Relaxed structures: Pm-3m ScPt(110) on F-43m YPtSb(110)

2 cells of ScPt(110) on 1 of YPtSb(110), with [1-10] along [1-10]; the film is strained by +0.0% and +0.0% in the plane and +0.1% along its normal. The learned potential PET-MAD placed the film on the substrate, for up to three pairs of terminations. DFT then relaxed up to 6 Å on each side of the interface, with the rest of the substrate held and the rest of the film rigid, and the same atoms of each slab alone.

The interface (20 Pt, 10 Sb, 10 Sc and 10 Y atoms), relaxed in r2SCAN+rVV10:
50
Lattice="4.6425 0 0 0 6.5655 0 0 0 46.08" pbc="T T F"
Sb 2.32 6.561 6.745
Y 2.323 3.272 6.846
Pt 0.002 4.957 7.041
Pt 2.319 1.679 9.15
Y 0 0.022 9.17
Sb 4.642 3.266 9.175
Sb 2.321 0 11.487
Y 2.321 3.283 11.487
Pt 0 4.924 11.487
Y 0 0 13.809
Pt 2.321 1.641 13.809
Sb 0 3.283 13.809
Sb 2.321 0 16.13
Y 2.321 3.283 16.13
Pt 0 4.924 16.13
Y 0 0 18.451
Pt 2.321 1.641 18.451
Sb 0 3.283 18.451
Sb 2.321 0 20.772
Y 2.321 3.283 20.772
Pt 0 4.924 20.772
Y 0 0 23.094
Pt 2.321 1.641 23.094
Sb 0 3.283 23.094
Y 2.321 3.263 25.448
Pt 0 4.903 25.371
Sb 2.321 6.556 25.405
Y 0 0.018 27.701
Sb 0.001 3.365 27.768
Pt 2.32 1.636 27.886
Sc 2.326 3.324 29.992
Sc 2.325 0.042 30.21
Pt 0.003 4.974 30.171
Pt 0.005 1.567 30.299
Pt 2.332 1.767 32.379
Sc 0.009 3.305 32.442
Pt 2.33 4.867 32.364
Sc 0.008 0.007 32.467
Sc 2.329 0.014 34.733
Pt 0.008 1.656 34.733
Sc 2.329 3.297 34.733
Pt 0.008 4.939 34.733
Sc 0.004 0.014 37.021
Sc 0.004 3.297 37.021
Pt 2.322 1.656 37.063
Pt 2.322 4.939 37.063
Pt 4.639 1.656 39.111
Pt 4.639 4.939 39.111
Sc 2.323 0.017 39.366
Sc 2.323 3.3 39.366

The strained slab of Pm-3m ScPt(110) alone (10 Pt and 10 Sc atoms), relaxed in r2SCAN+rVV10:
20
Lattice="4.6425 0 0 0 6.5655 0 0 0 22.4" pbc="T T F"
Sc 2.337 0.046 6.582
Sc 2.337 3.329 6.582
Pt 0.014 1.687 6.82
Pt 0.014 4.969 6.82
Sc 0.016 0.045 8.929
Pt 2.336 1.687 8.879
Sc 0.016 3.328 8.929
Pt 2.336 4.969 8.879
Sc 2.335 0.045 11.201
Pt 0.014 1.687 11.201
Sc 2.335 3.328 11.201
Pt 0.014 4.969 11.201
Sc 0.009 0.045 13.489
Pt 2.327 1.687 13.531
Sc 0.009 3.328 13.489
Pt 2.327 4.969 13.531
Pt 0.002 1.687 15.579
Pt 0.002 4.97 15.579
Sc 2.329 0.048 15.834
Sc 2.329 3.331 15.834
